Relaxed surfaces of Ga2Li2P4Ba4S2H2Sr (Imm2)

Miller indices refer to the conventional cell with roughly a = 4.0 Å, b = 4.0 Å, c = 47.4 Å. A slab's termination, or an adsorbate's site, needn't be the most stable one. Unless it was free, the lattice is the bulk crystal's, which may come from another functional.

A (001) slab (8 Ba, 4 Ga, 4 H, 4 Li, 8 P, 4 S and 2 Sr atoms), relaxed in r2SCAN with the first 22 atoms held:
34
Lattice="5.6063 0 0 0.0064 5.6063 0 0 0 39.5" pbc="T T F"
P 1.403 1.402 12.681
P 4.21 4.205 12.681
Sr 4.206 1.402 14.303
Sr 1.406 4.205 14.303
H 2.803 0 15.739
H 0.003 2.803 15.739
H 0 0 15.77
H 2.806 2.803 15.77
Ba 1.403 1.402 17.426
Ba 4.21 4.205 17.426
S 4.206 1.402 19.213
S 1.406 4.205 19.213
Ba 1.403 1.402 21.126
Ba 4.21 4.205 21.126
P 4.206 1.402 23.007
P 1.406 4.205 23.007
Li 0 0 24.454
Ga 2.803 0 24.452
Ga 0.003 2.803 24.452
Li 2.806 2.803 24.454
P 1.403 1.402 25.894
P 4.21 4.205 25.894
Ba 4.21 4.205 8.45
P 4.206 1.402 9.79
P 1.406 4.205 9.79
Li 0.014 0.014 11.244
Ga 2.762 0.041 11.223
Ga 0.044 2.762 11.223
Li 2.793 2.789 11.244
Ba 4.206 1.402 27.42
Ba 1.406 4.205 28.398
S 1.403 1.402 29.819
S 4.21 4.205 29.819
Ba 4.206 1.402 31.039

A (100) slab (24 Ba, 12 Ga, 12 H, 12 Li, 24 P, 12 S and 6 Sr atoms), relaxed in r2SCAN with the first 34 atoms held:
102
Lattice="3.9665 0 0 0 47.3999 0 0 0 25.7049" pbc="T T F"
Ga 0 0.004 11.862
P 1.983 1.452 11.862
S 1.983 5.25 11.862
P 1.983 9.044 11.862
Li 0 10.484 11.862
Ba 1.983 13.812 11.862
Ba 1.983 17.511 11.862
H 0 19.167 11.862
P 1.983 22.256 11.862
Li 0 23.709 11.862
Ba 1.983 27.037 11.862
Ba 1.983 30.843 11.862
Ga 0 34.185 11.862
P 1.983 35.63 11.862
S 1.983 39.424 11.862
H 0 42.899 11.862
Sr 1.983 44.334 11.862
Li 1.983 0.009 13.843
Ba 0 3.337 13.843
Ba 0 7.143 13.843
Ga 1.983 10.485 13.843
P 0 11.93 13.843
S 0 15.724 13.843
H 1.983 19.199 13.843
Sr 0 20.634 13.843
Ga 1.983 23.704 13.843
P 0 25.152 13.843
S 0 28.95 13.843
P 0 32.744 13.843
Li 1.983 34.184 13.843
Ba 0 37.511 13.843
Ba 0 41.211 13.843
H 1.983 42.867 13.843
P 0 45.956 13.843
P 1.983 0.783 7.278
P 1.983 34.913 7.29
H 0 43.395 7.486
Ba 1.983 17.925 7.654
H 0 19.241 7.823
Ba 1.983 26.584 7.754
Ba 1.983 31.196 7.776
P 1.983 9.389 7.877
Li 0 10.537 7.903
Li 0 23.484 7.891
Sr 1.983 44.518 7.936
P 1.983 22.327 8.01
Ga 0 34.04 8.045
Ba 1.983 13.528 8.059
S 0 28.901 8.058
Ga 0 47.376 8.124
S 1.983 39.378 8.23
S 1.983 5.184 8.303
S 0 15.787 8.955
Ba 0 7.2 9.386
Ba 0 37.556 9.405
Ba 0 3.413 9.535
Ba 0 41.251 9.622
H 1.983 43.04 9.746
H 1.983 19.1 9.782
Sr 0 20.703 9.805
P 0 25.274 9.811
Ga 1.983 10.457 9.89
P 0 12.074 9.92
Ga 1.983 23.657 9.874
P 0 32.567 9.934
Li 1.983 34.154 9.879
Li 1.983 47.392 9.889
P 0 45.899 9.969
P 1.983 22.199 15.736
P 1.983 8.867 15.771
Li 0 10.454 15.826
Li 0 23.692 15.816
Ga 0 34.157 15.815
P 1.983 35.774 15.784
Ga 0 47.357 15.831
P 1.983 1.574 15.894
H 0 42.8 15.923
Sr 1.983 44.403 15.9
H 0 19.34 15.958
Ba 1.983 17.551 16.083
Ba 1.983 27.113 16.17
Ba 1.983 13.856 16.3
Ba 1.983 30.9 16.319
S 1.983 39.487 16.75
S 0 28.884 17.402
S 0 15.678 17.475
S 1.983 5.201 17.647
Ga 1.983 23.676 17.581
Ba 0 37.228 17.646
Ga 1.983 10.34 17.66
P 0 46.027 17.695
Sr 0 20.818 17.769
P 0 33.089 17.828
Li 1.983 34.237 17.802
Li 1.983 47.184 17.814
Ba 0 7.496 17.929
H 1.983 42.941 17.882
Ba 0 2.884 17.951
Ba 0 41.625 18.051
H 1.983 19.695 18.219
P 0 11.213 18.414
P 0 24.483 18.427

A (001) slab (4 Ba, 2 Ga, 2 H, 2 Li, 4 P, 2 S and 1 Sr atoms), relaxed in r2SCAN with the first 10 atoms held:
17
Lattice="3.9619 0 0 0 3.9665 0 0 0 37.5997" pbc="T T F"
P 1.981 0 13.591
Li 0 0 15.034
Ga 1.981 1.983 15.039
P 0 1.983 16.487
Sr 1.981 0 18.109
H 1.981 1.983 19.545
H 0 0 19.576
Ba 0 1.983 21.232
S 1.981 0 23.019
Ba 0 1.983 24.932
Ba 0 1.983 8.192
S 1.981 0 9.657
Ba 0 1.983 11.908
P 1.981 0 26.756
Li 0 0 28.16
Ga 1.981 1.983 28.296
P 0 1.983 29.68

A (1 0 11) slab (16 Ba, 8 Ga, 8 H, 8 Li, 16 P, 8 S and 4 Sr atoms), relaxed in r2SCAN with the first 34 atoms held:
68
Lattice="3.9665 0 0 1.9833 32.1951 0 0 0 26.2088" pbc="T T F"
Li 3.967 20.135 10.817
Li 3.967 2.354 11.019
H 3.967 14.109 10.975
P 3.967 22.538 11.298
Sr 3.967 16.531 11.44
P 3.967 4.76 11.498
Ba 1.983 25.266 11.481
S 3.967 28.015 11.644
Ba 1.983 7.486 11.683
S 3.967 10.234 11.847
P 1.983 19.065 11.8
Ba 1.983 30.75 11.821
P 1.983 1.294 11.993
Ba 1.983 12.891 12.095
Ga 1.983 21.472 12.278
H 1.983 15.474 12.411
Ga 1.983 3.696 12.476
Li 3.967 22.817 13.733
Li 3.967 5.036 13.935
H 3.967 16.791 13.891
P 3.967 25.219 14.215
P 3.967 7.441 14.414
Sr 3.967 19.212 14.356
Ba 1.983 27.948 14.397
Ba 1.983 10.167 14.599
S 3.967 30.697 14.561
Ba 3.967 1.236 14.738
P 1.983 21.747 14.716
S 3.967 12.916 14.763
P 1.983 3.976 14.91
Ba 1.983 15.572 15.012
Ga 1.983 24.154 15.195
H 1.983 18.155 15.328
Ga 1.983 6.378 15.392
Li 3.967 17.427 7.825
H 3.967 11.466 7.874
Li 1.983 31.796 8.04
P 3.967 19.888 8.31
P 3.967 2.079 8.507
Sr 3.967 13.959 8.651
Ba 1.983 22.577 8.674
Ba 1.983 4.762 8.854
P 1.983 16.392 8.899
S 3.967 25.395 8.896
Ba 1.983 10.049 8.953
S 3.967 7.452 9.064
Ba 1.983 28.041 9.058
P 3.967 30.797 9.142
Ga 1.983 18.798 9.248
Ga 1.983 0.997 9.442
H 1.983 12.75 9.455
Li 3.967 25.401 16.67
Li 3.967 7.57 16.89
H 3.967 19.336 16.917
Ba 1.983 30.85 17.21
Sr 3.967 21.894 17.312
S 1.983 1.121 17.424
Ba 1.983 13.013 17.438
Ba 3.967 3.809 17.473
P 1.983 24.362 17.613
P 3.967 27.94 17.618
S 3.967 15.519 17.658
P 1.983 6.518 17.818
P 3.967 10.116 17.792
Ba 1.983 18.122 17.89
Ga 1.983 26.676 17.917
Ga 1.983 8.854 18.156
H 1.983 20.748 18.392

A (0 1 11) slab (16 Ba, 8 Ga, 8 H, 8 Li, 16 P, 8 S and 4 Sr atoms), relaxed in r2SCAN with the first 34 atoms held:
68
Lattice="3.9619 0 0 -1.981 32.2121 0 0 0 26.2129" pbc="T T F"
Ga 1.981 29.523 10.818
H 0 3.312 10.951
Ga 0 15.095 11.016
P 1.981 27.114 11.297
Sr 0 0.912 11.438
P 0 12.689 11.497
Ba 0 24.384 11.479
S 1.981 21.633 11.643
Ba 1.981 9.962 11.682
S 0 7.211 11.845
Ba 0 18.897 11.82
P 0 30.588 11.799
P 1.981 16.156 11.992
Ba 1.981 4.553 12.094
Li 0 28.176 12.274
H 1.981 1.992 12.432
Li 1.981 13.753 12.476
Ga 1.981 26.836 13.737
H 0 0.625 13.87
Ga 0 12.409 13.934
P 1.981 24.428 14.215
P 0 10.003 14.415
Ba 0 21.698 14.398
Sr 1.981 30.438 14.357
Ba 1.981 7.275 14.6
S 1.981 18.947 14.561
Ba 0 16.211 14.738
P 0 27.901 14.717
S 0 4.525 14.764
P 1.981 13.47 14.911
Ba 1.981 1.867 15.013
Li 0 25.489 15.192
Li 1.981 11.067 15.395
H 0 31.518 15.35
H 0 5.99 7.88
Ga 1.981 31.966 8.014
Ga 0 17.549 8.293
P 1.981 29.639 8.394
P 1.981 1.01 8.454
Sr 0 3.648 8.567
P 0 15.228 8.583
P 1.981 18.824 8.581
Ba 0 26.929 8.733
S 1.981 24.247 8.784
Ba 1.981 12.494 8.914
Ba 1.981 7.434 9.039
S 0 9.971 8.986
Ba 0 21.782 9.006
Li 0 30.698 9.316
H 1.981 4.665 9.396
Li 1.981 16.26 9.519
Ga 1.981 24.06 16.751
H 1.981 30.202 16.854
Ga 0 9.722 16.953
P 1.981 21.671 17.068
Ba 0 18.958 17.154
Ba 1.981 4.659 17.344
P 0 7.305 17.29
S 1.981 16.311 17.316
Sr 1.981 27.627 17.43
S 0 1.816 17.548
Ba 0 13.5 17.532
P 0 25.113 17.689
P 1.981 10.797 17.904
Ba 0 31.506 17.893
Li 0 22.678 18.181
Li 1.981 8.324 18.37
H 0 28.853 18.463

A (110) slab (32 Ba, 16 Ga, 16 H, 16 Li, 32 P, 16 S and 8 Sr atoms), relaxed in r2SCAN with the first 46 atoms held:
136
Lattice="5.6063 0 0 0 47.3999 0 0 0 27.0125" pbc="T T F"
Ga 5.6 -0.004 12.105
H 2.797 4.533 12.105
H 5.6 4.501 12.105
Li 2.797 13.216 12.105
Ga 5.6 13.215 12.105
Ga 2.797 23.696 12.105
Li 5.6 23.691 12.105
H 2.797 28.201 12.105
H 5.6 28.233 12.105
Ga 2.797 36.915 12.105
Li 5.6 36.916 12.105
Li 2.797 47.39 12.105
P 1.394 1.443 13.506
Sr 4.197 3.066 13.506
Ba 1.394 6.189 13.506
S 4.197 7.976 13.506
Ba 1.394 9.888 13.506
P 4.197 11.77 13.506
P 1.394 14.656 13.506
Ba 4.197 16.557 13.506
S 1.394 18.45 13.506
Ba 4.197 20.363 13.506
P 1.394 22.248 13.506
P 4.197 25.143 13.506
Sr 1.394 26.766 13.506
Ba 4.197 29.889 13.506
S 1.394 31.676 13.506
Ba 4.197 33.588 13.506
P 1.394 35.47 13.506
P 4.197 38.356 13.506
Ba 1.394 40.257 13.506
S 4.197 42.15 13.506
Ba 1.394 44.063 13.506
P 4.197 45.948 13.506
Ga 2.793 -0.004 14.908
H 2.793 4.501 14.908
H 5.597 4.533 14.908
Ga 2.793 13.215 14.908
Li 5.597 13.216 14.908
Li 2.793 23.691 14.908
Ga 5.597 23.696 14.908
H 2.793 28.233 14.908
H 5.597 28.201 14.908
Li 2.793 36.916 14.908
Ga 5.597 36.915 14.908
Li 5.597 47.39 14.908
Ba 3.798 34.569 7.38
P 5.001 37.593 7.351
P 0.968 35.949 7.617
P 4.384 25.249 7.828
S 1.564 31.871 7.859
Ba 1.345 40.153 7.918
P 3.955 45.806 7.911
Sr 1.514 26.608 8.032
Ba 4.336 30.424 7.995
Ba 1.154 44.202 7.974
S 4.272 41.742 8.052
Li 2.804 23.72 9.012
H 0.107 28.368 9.047
H 2.903 28.38 9.023
Li 2.83 37.064 9.043
Li 5.583 47.348 9.009
Li 5.512 13.196 9.096
H 3.279 3.829 9.282
Ga 3.055 12.771 9.355
H 0.7 5.038 9.462
Ga 5.3 24.037 9.479
Ga 5.604 36.959 9.511
Ga 3.101 47.054 9.547
Ba 4.117 5.859 10.288
Sr 1.46 3.157 10.543
Ba 1.23 33.635 10.532
P 4.316 1.376 10.641
P 1.279 11.882 10.607
P 4.106 22.313 10.569
P 1.437 25.123 10.642
P 4.088 35.506 10.623
P 4.297 14.654 10.678
Sr 4.25 26.944 10.652
S 4.265 31.611 10.715
P 1.478 38.389 10.68
S 1.394 42.165 10.714
Ba 4.117 43.899 10.679
P 1.345 45.974 10.68
Ba 4.221 9.665 10.806
Ba 1.523 16.374 10.821
Ba 1.468 29.964 10.754
Ba 4.26 40.276 10.829
S 1.43 8.149 10.889
S 4.151 18.52 10.908
Ba 1.284 20.304 10.863
S 4.16 31.849 16.124
S 1.439 42.22 16.104
Ba 4.306 44.004 16.149
Ba 1.33 16.576 16.183
Ba 1.369 33.365 16.206
Ba 4.067 40.074 16.191
Ba 4.122 6.264 16.258
S 1.325 7.911 16.297
P 4.112 14.689 16.332
S 4.196 18.465 16.298
Ba 1.473 20.199 16.334
P 4.246 22.274 16.333
P 1.293 38.354 16.335
P 4.153 1.423 16.371
Sr 1.341 3.244 16.361
P 1.502 11.806 16.39
P 1.275 25.076 16.372
P 4.311 35.582 16.405
P 1.484 46.013 16.443
Ba 4.36 9.935 16.48
Sr 4.13 26.857 16.469
Ba 1.473 29.559 16.725
Ga 0.29 0.337 17.534
Ga 5.592 13.259 17.502
Ga 2.489 23.354 17.466
H 4.89 28.738 17.551
H 2.311 27.529 17.73
Ga 2.536 36.471 17.657
Li 0.078 36.896 17.916
Li 2.786 0.02 18
H 2.687 4.68 17.99
H 5.483 4.668 17.966
Li 2.76 13.364 17.969
Li 0.007 23.648 18.004
Sr 4.076 2.908 18.98
Ba 1.255 6.724 19.017
S 1.318 18.042 18.96
Ba 4.436 20.502 19.039
Ba 4.246 16.453 19.094
P 1.635 22.106 19.102
P 1.206 1.549 19.185
S 4.026 8.171 19.153
P 4.622 12.249 19.395
Ba 1.792 10.87 19.633
P 0.589 13.893 19.662
